Relaxed structures from a DFT study of a Si dangling bond (backed by two Si and one O) near the interface of Al-doped HfO2/SiO2 on Si(001)

They can include metastable forms and reference structures, such as a clean host or a free molecule. Learned potentials proposed many of the starting structures, and made any amorphous part.

A periodic cell (Al8H7Hf60O260Si244, net moment 1 μB), relaxed in HSE06:
579
Lattice="10.8885 10.8885 0 -10.8885 10.8885 0 1.0586 -0.7859 38.2747" pbc="T T T"
O 0.195 5.351 -0.004
O -7.895 13.688 0.153
O 2.993 13.687 0.153
Si -1.474 9.184 0.294
Si -1.474 20.072 0.294
Si -8.906 12.441 0.412
Si 1.982 12.441 0.412
Si -0.918 4.241 0.483
Si 1.236 6.488 0.541
Si -0.919 15.13 0.483
Si 1.236 17.376 0.541
Si -3.619 6.92 0.565
Si -4.413 11.644 0.581
Si 6.476 11.644 0.581
Si -3.619 17.808 0.565
Si -6.064 9.928 0.662
Si 4.825 9.928 0.662
Si -6.769 14.732 0.673
Si 4.119 14.732 0.673
Si 0.248 2.603 1.683
Si 0.118 8.128 1.746
Si -2.552 10.767 1.706
Si 8.337 10.767 1.706
Si 0.248 13.492 1.682
Si 0.118 19.017 1.746
Si -5.185 8.118 1.84
Si 5.704 8.118 1.84
Si -7.879 10.848 1.802
Si 3.01 10.847 1.801
Si -2.462 5.361 1.853
Si 2.888 5.42 1.854
Si -5.228 13.463 1.861
Si 5.661 13.463 1.86
Si -2.463 16.25 1.853
Si 2.888 16.308 1.853
Si -1.154 1.267 3.032
Si -1.154 12.156 3.031
Si -3.852 3.985 3.141
Si -6.602 6.777 3.15
Si -9.324 9.468 3.059
Si 1.565 9.468 3.058
Si -3.852 14.874 3.141
Si 1.554 3.973 3.156
Si -1.159 6.766 3.208
Si 4.287 6.776 3.15
Si -3.815 9.43 3.215
Si 7.074 9.429 3.214
Si 1.553 14.862 3.155
Si -1.159 17.654 3.208
Si -6.61 12.185 3.263
Si 4.279 12.184 3.262
Si -10.678 10.824 4.437
Si 0.21 10.824 4.436
Si -2.477 2.631 4.466
Si -5.23 5.376 4.474
Si 0.214 5.366 4.506
Si -7.975 8.131 4.481
Si 2.913 8.131 4.481
Si -5.213 10.802 4.54
Si 5.675 10.802 4.54
Si -2.478 13.52 4.466
Si -5.23 16.264 4.475
Si 0.214 16.254 4.506
Si -2.502 8.086 4.587
Si -7.978 13.557 4.561
Si 2.91 13.556 4.559
Si -2.502 18.975 4.587
Si 1.58 6.741 5.84
Si 7.039 12.189 5.85
Si 1.579 17.63 5.839
Si 1.542 1.285 5.862
Si -1.155 4.01 5.856
Si 4.302 4.037 5.857
Si -3.892 6.72 5.887
Si 6.996 6.72 5.888
Si -6.61 9.46 5.874
Si -1.121 9.475 5.853
Si 4.279 9.46 5.874
Si -3.85 12.19 5.85
Si 1.542 12.173 5.861
Si -1.155 14.898 5.856
Si 4.301 14.925 5.854
Si -1.121 20.364 5.853
Si 0.2 2.657 7.225
Si -2.517 5.363 7.232
Si 2.947 5.399 7.201
Si -5.255 8.093 7.232
Si 0.216 8.096 7.202
Si 5.633 8.094 7.233
Si -7.971 10.828 7.229
Si -2.495 10.829 7.196
Si 2.918 10.828 7.228
Si 8.394 10.829 7.197
Si 0.2 13.545 7.224
Si -5.227 13.554 7.199
Si 5.66 13.553 7.197
Si -2.517 16.251 7.233
Si 2.947 16.286 7.199
Si 0.216 18.986 7.202
Si 1.588 4.036 8.547
Si -3.87 9.484 8.548
Si 7.019 9.484 8.548
Si 1.587 14.924 8.546
Si -1.162 1.29 8.572
Si -3.889 4.009 8.579
Si -6.612 6.736 8.587
Si 4.277 6.738 8.59
Si -1.151 6.752 8.576
Si -9.338 9.454 8.571
Si 1.55 9.454 8.569
Si -6.59 12.203 8.569
Si -1.162 12.178 8.571
Si 4.298 12.202 8.568
Si -3.886 14.898 8.582
Si -1.151 17.641 8.576
Si 0.183 -0.079 9.93
Si -2.535 2.632 9.918
Si 2.931 2.68 9.923
Si -5.245 5.377 9.934
Si 0.242 5.395 9.916
Si 5.645 5.378 9.935
Si -7.981 8.102 9.92
Si -2.527 8.133 9.92
Si 2.907 8.106 9.922
Si 8.362 8.134 9.921
Si -5.214 10.846 9.926
Si 0.181 10.808 9.927
Si 5.675 10.846 9.926
Si -2.532 13.521 9.921
Si 2.93 13.568 9.921
Si 0.243 16.283 9.916
Si 1.559 1.293 11.24
Si -1.139 3.998 11.197
Si -6.606 9.471 11.223
Si 4.282 9.475 11.227
Si 1.556 12.179 11.236
Si -1.134 14.886 11.2
Si 4.293 4.022 11.308
Si -3.903 6.781 11.257
Si 1.571 6.767 11.32
Si 6.987 6.782 11.259
Si -1.197 9.49 11.326
Si 9.693 9.491 11.326
Si -3.862 12.186 11.341
Si 7.026 12.187 11.341
Si 4.292 14.91 11.306
Si 1.572 17.654 11.321
Si -2.472 5.399 12.492
Si -2.469 16.288 12.493
Si 0.162 2.614 12.579
Si -5.302 8.131 12.622
Si 5.588 8.132 12.624
Si -7.935 10.846 12.57
Si 2.95 10.848 12.571
Si 0.167 13.502 12.581
Si 2.967 5.414 12.666
Si 0.18 8.137 12.663
Si -5.224 13.565 12.681
Si 5.66 13.562 12.681
Si 2.963 16.297 12.667
Si 0.181 19.026 12.663
Si -2.54 10.826 12.765
Si 8.348 10.826 12.765
Si 1.542 4.01 13.858
Si -3.837 4.134 13.901
Si -1.2 6.736 13.948
Si -9.306 9.52 13.947
Si 1.58 9.52 13.948
Si 1.55 14.883 13.866
Si -3.834 15.024 13.902
Si -1.196 17.624 13.95
Si -6.584 12.166 13.998
Si 4.29 12.171 14
Si -1.157 1.327 14.104
Si -6.586 6.759 14.087
Si 4.303 6.76 14.089
Si -3.983 9.452 14.062
Si 6.907 9.453 14.064
Si -1.157 12.214 14.103
Si -3.008 7.63 15.14
Si 7.883 7.63 15.14
Si 2.749 2.535 15.193
Si -0.008 5.13 15.178
Si -4.667 5.903 15.202
Si 6.222 5.902 15.203
Si 2.739 13.409 15.223
Si -0.002 16.014 15.176
Si 0.589 0.26 15.32
Si -2.307 3.043 15.275
Si -7.855 8.323 15.337
Si 3.033 8.323 15.337
Si 0.585 11.145 15.324
Si -2.305 13.931 15.275
Si -5.624 10.535 15.42
Si 5.261 10.538 15.417
O 1.651 1.433 15.724
O -1.127 4.08 15.726
O -1.125 14.968 15.726
O -6.74 9.409 15.823
O 4.147 9.41 15.822
O 1.641 12.309 15.751
H 3.351 14.072 16.4
O 0.801 5.643 16.485
H -2.652 7.957 16.538
H 8.239 7.958 16.538
O 0.806 16.529 16.483
O 2.261 7.791 16.678
O -3.094 13.567 16.658
O 7.793 13.566 16.657
O 2.262 18.678 16.678
O -4.773 5.431 16.769
O 6.119 5.432 16.77
O 0.258 10.45 16.768
O 11.164 10.464 16.771
O -5.199 11.165 16.848
O 5.685 11.169 16.845
Si 1.177 6.869 17.446
Si 1.177 17.757 17.445
O -1.191 1.432 17.82
O -0.187 7.648 17.806
O -1.194 12.316 17.821
O -0.188 18.536 17.802
Si -0.388 10.973 18.143
Si 10.505 10.978 18.143
Si -2.604 13.034 18.101
Si 8.284 13.033 18.1
O 4.027 5.143 18.228
O 4.027 16.037 18.231
Si -5.313 5.592 18.269
Si 5.575 5.588 18.268
Si -4.894 11 18.433
Si 5.993 11 18.43
O -4.367 9.509 18.713
O 6.517 9.507 18.71
O -1.372 9.815 18.673
O 9.519 9.817 18.663
O -3.689 12.04 18.709
O 7.201 12.036 18.706
O 1.771 6.304 18.83
O -5.178 7.096 18.816
O 5.71 7.092 18.817
O 1.769 17.194 18.831
O -2.611 7.577 18.967
O 8.277 7.581 18.965
Si -1.145 8.237 18.955
Si -1.144 19.129 18.951
O -2.365 3.282 19.221
O -2.362 14.172 19.221
O -4.547 15.52 19.305
O 6.342 15.524 19.305
O 0.654 0.416 19.355
Si 2.908 5.303 19.372
Si -4.084 8.107 19.431
Si 6.803 8.107 19.429
O 0.653 11.302 19.351
O -6.102 11.352 19.43
O 4.787 11.355 19.429
Si 2.907 16.194 19.375
O 2.258 3.848 19.707
O 2.259 14.739 19.707
Si -3.338 4.105 20.207
Si -3.337 14.993 20.206
O -0.457 8.081 20.405
O -0.456 18.976 20.402
O 3.566 5.916 20.717
O 3.566 16.807 20.719
O -2.415 5.315 20.801
O -2.417 16.204 20.8
Si 0.239 0.759 20.882
Si 0.239 11.646 20.878
O -4.145 8.174 21.043
O 6.742 8.176 21.041
O -1.389 11.87 20.955
O 9.499 11.87 20.956
Si 2.237 3.105 21.14
Si 2.237 13.993 21.139
O 0.929 2.147 21.341
O -4.069 11.098 21.32
O 6.819 11.099 21.318
O 0.93 13.034 21.337
Hf -6.059 11.61 21.4
Hf 4.83 11.611 21.399
O -7.339 13.143 21.439
O 3.55 13.145 21.438
O -3.983 14.141 21.439
O 6.904 14.142 21.439
O 0.609 10.41 21.858
Si -2.607 11.347 21.854
Si 8.28 11.347 21.854
O 0.608 21.3 21.86
Si -1.816 5.682 22.243
O 1.878 7.906 22.194
Hf -0.031 8.583 22.22
O -7.072 10.183 22.211
O 3.817 10.183 22.21
Si -1.817 16.571 22.242
O 1.876 18.795 22.194
Hf -0.032 19.472 22.218
O 2.072 4.287 22.269
O 2.071 15.175 22.268
O -0.265 5.433 22.524
Hf 2.956 6.328 22.521
Al -3.302 8.477 22.489
Al 7.586 8.478 22.487
O -2.079 9.863 22.513
O 8.808 9.864 22.512
O -0.265 16.322 22.523
Hf 2.954 17.217 22.523
O -1.948 7.299 22.64
O -1.948 18.188 22.637
O -2.787 12.219 23.232
O 8.101 12.219 23.232
O -2.739 4.807 23.284
O -2.739 15.696 23.284
O -5.611 12.432 23.397
O 5.277 12.433 23.396
Hf -4.104 13.843 23.401
Hf 6.784 13.843 23.401
O -6.725 7.56 23.507
O 4.166 7.56 23.506
Al 0.82 4.452 23.57
Al 0.819 15.34 23.57
Hf -8.008 9.346 23.659
Hf 2.882 9.345 23.659
O -3.962 8.883 24.073
O 6.926 8.883 24.072
O 0.762 8.782 24.242
O 0.761 19.67 24.241
O 1.868 5.771 24.277
O -5.755 14.719 24.34
O 5.133 14.719 24.34
O 1.866 16.659 24.277
O -0.508 3.761 24.602
O -0.508 14.649 24.602
O 2.006 3.188 24.676
Hf -2.37 10.598 24.681
Hf 8.519 10.598 24.681
O -8.207 11.253 24.672
O 2.682 11.252 24.672
O -0.609 11.476 24.678
O 10.279 11.476 24.678
O 2.005 14.076 24.675
Hf -7.046 13.036 24.782
Hf 3.843 13.036 24.782
Hf -5.355 7.846 25.239
Hf 5.534 7.845 25.239
Hf -2.16 5.04 25.255
O -3.973 6.122 25.303
O 6.916 6.122 25.303
Hf -2.159 15.928 25.255
O -6.951 9.205 25.432
O 3.938 9.204 25.432
O -3.371 14.254 25.38
O 7.517 14.255 25.381
Hf 0.319 2.081 25.463
Hf 0.32 12.969 25.463
O -0.719 6.272 25.799
O -0.719 17.16 25.799
O 4.288 6.199 25.923
O -3.311 11.687 25.897
O 7.577 11.687 25.897
O 4.288 17.087 25.923
Hf 0.125 8.121 26.029
O -1.612 9.269 26.034
O 9.276 9.269 26.034
Hf 0.125 19.009 26.028
Hf 2.464 5.156 26.082
Hf 2.464 16.044 26.083
Hf 5.699 4.686 26.157
Hf 5.699 15.575 26.157
O -6.44 12.13 26.477
O 4.448 12.13 26.477
O 3.853 3.711 26.632
O 3.853 14.6 26.632
Hf -7.907 10.629 26.725
Hf 2.982 10.628 26.724
O 1.61 1.437 26.864
O 1.61 12.325 26.863
O 1.525 6.746 27.016
O -4.639 8.435 27.02
O 6.25 8.435 27.02
O 1.524 17.634 27.016
O 1.431 9.283 27.123
O 1.43 20.172 27.123
O -0.81 2.194 27.19
O 0.952 4.232 27.154
Hf -2.824 13.095 27.203
O -0.81 13.082 27.19
Hf 8.064 13.095 27.203
O 0.952 15.12 27.154
O -2.227 4.6 27.357
O -2.227 15.488 27.356
O -4.639 14.086 27.596
O 6.249 14.086 27.596
O -4.793 5.802 27.921
O 6.096 5.802 27.921
O -0.872 7.654 27.886
O -0.872 18.542 27.886
Hf -0.482 5.623 28.007
Hf -2.159 9.247 28.049
Hf 8.729 9.247 28.048
Hf -0.482 16.511 28.007
O -7.071 9.043 28.235
O 3.818 9.043 28.235
Hf -6.46 13.227 28.343
Hf 4.428 13.227 28.343
O -2.948 11.209 28.356
O 7.94 11.209 28.357
Hf 0.98 2.571 28.517
Hf 0.98 13.459 28.516
O -7.799 11.611 28.622
O 3.09 11.61 28.622
Hf -5.287 7.637 28.739
Hf 5.602 7.637 28.738
Hf 2.026 7.937 28.664
Hf 2.026 18.826 28.664
O 3.604 6.574 29.031
O 3.604 17.463 29.031
O 2.774 3.356 29.119
O -0.671 9.986 29.078
O 10.217 9.985 29.078
O 2.774 14.244 29.119
Hf -3.794 4.662 29.205
Hf -3.794 15.551 29.205
O -3.253 8.216 29.337
O 7.635 8.216 29.337
O -2.942 13.665 29.44
O 7.946 13.665 29.44
O -0.065 4.05 29.485
O -5.47 11.779 29.511
O 5.418 11.779 29.511
O -0.065 14.939 29.485
O 0.766 6.535 29.61
O 0.765 17.423 29.61
O 5.209 3.848 29.834
O -1.977 5.726 29.773
O 5.209 14.737 29.834
O -1.977 16.615 29.773
Hf -7.04 10.283 29.941
Hf 3.849 10.283 29.941
O -9.022 9.433 30.142
O 1.867 9.432 30.142
Hf -3.489 11.91 30.102
Hf 7.4 11.91 30.103
Hf 3.595 4.984 30.234
Hf 3.595 15.872 30.234
O 0.839 1.493 30.317
O 0.839 12.382 30.317
O -4.436 6.282 30.454
O 6.452 6.282 30.454
O -5.838 8.646 30.489
O 5.051 8.646 30.489
Al -2.807 7.064 30.74
Al 8.081 7.064 30.74
Hf 0.065 10.451 30.778
Hf 10.953 10.451 30.778
Hf 0.042 5.318 31.053
Hf 0.041 16.206 31.053
O -1.975 11.043 31.165
O 8.913 11.044 31.165
O 1.969 4.818 31.466
O 1.969 15.707 31.466
O 4.04 6.112 31.826
O -7.069 10.783 31.83
O 3.819 10.783 31.83
O 4.04 17.001 31.826
Al 1.223 2.184 31.933
O -4.329 11.167 31.851
O 6.559 11.167 31.851
Al 1.223 13.073 31.933
O -1.412 6.602 32.036
O -3.4 8.222 32.004
O 7.488 8.222 32.005
O -1.412 17.49 32.036
O -0.783 9.143 32.243
O 10.106 9.143 32.243
Hf -5.45 7.59 32.271
Hf 5.439 7.59 32.272
O -0.007 3.447 32.384
O -0.007 14.336 32.384
O 0.93 7.033 32.541
O 0.93 17.921 32.541
O 0.579 0.646 32.654
O 2.765 2.458 32.659
Si -5.738 10.866 32.695
Si 5.151 10.866 32.695
O 0.579 11.535 32.653
O 2.766 13.346 32.659
Hf -2.92 9.992 32.768
Hf 7.968 9.992 32.769
Si -0.505 7.679 32.907
Si -0.505 18.567 32.907
O -4.608 6.028 33.226
O 6.28 6.028 33.226
O -3.596 14.323 33.168
O 7.293 14.323 33.168
Hf 2.555 6.002 33.267
O -5.206 9.445 33.262
O 5.683 9.445 33.262
Hf 2.555 16.89 33.267
O -7.359 7.974 33.379
O 3.53 7.974 33.379
O -5.771 12.246 33.508
O 5.117 12.246 33.508
O 4.701 3.9 33.555
O -1.718 12.302 33.628
O 9.171 12.302 33.628
O 4.701 14.788 33.555
Si 3.95 2.464 33.735
Si 3.95 13.353 33.735
Si -4.69 15.427 33.772
Si 6.199 15.427 33.772
Si -0.195 0.927 34.058
Si 0.072 3.704 34.051
Si -0.195 11.816 34.058
Si 0.071 14.593 34.051
O 1.068 4.905 34.23
Si -2.583 13.602 34.236
Si 8.306 13.602 34.236
O 1.068 15.794 34.23
O -0.773 7.962 34.501
O -0.773 18.851 34.501
O -1.458 3.842 34.591
O -1.458 14.73 34.591
O 0.533 2.241 34.665
Si -7.673 8.834 34.731
Si 3.215 8.834 34.731
O -7.387 10.421 34.69
O -3.27 10.414 34.694
O 3.502 10.421 34.69
O 7.618 10.414 34.694
O 0.533 13.13 34.665
O 3.476 5.843 35.018
O 1.63 8.617 34.989
O -0.216 10.521 34.996
O 10.673 10.521 34.996
O 3.476 16.732 35.018
O 1.631 19.505 34.989
O 3.513 2.09 35.261
O -4.269 4.569 35.317
O 3.512 12.979 35.261
O -4.27 15.457 35.317
Si 0.133 8.986 35.441
Si 0.133 19.874 35.441
O -3.385 12.929 35.451
O 7.503 12.93 35.451
Si -3.801 11.402 35.862
Si 7.087 11.403 35.862
Si -6.995 11.508 35.865
Si 3.893 11.508 35.865
O -6.849 8.198 35.959
O 4.039 8.198 35.959
O -5.407 11.346 36.167
O 5.481 11.346 36.167
Si 3.909 6.621 36.342
Si 3.909 17.51 36.342
Si -4.506 4.947 36.844
Si 6.383 4.947 36.844
O -5.571 6.145 36.957
O 5.317 6.145 36.957
O -0.024 8.877 37.033
O -0.024 19.765 37.033
O -7.963 11.129 37.121
O 2.924 11.129 37.12
O -3.038 11.106 37.256
O 7.85 11.106 37.256
H -0.515 2.904 37.544
O -3.125 5.425 37.491
O 2.814 6.494 37.504
H -5.291 8.823 37.524
H 5.599 8.822 37.524
H -0.515 13.793 37.543
O -3.125 16.313 37.491
O 2.814 17.382 37.504
O -5.031 14.525 37.596
O 5.857 14.524 37.596
O -1.501 7.23 38.27
O 1.254 15.454 38.271
O -1.501 18.118 38.27
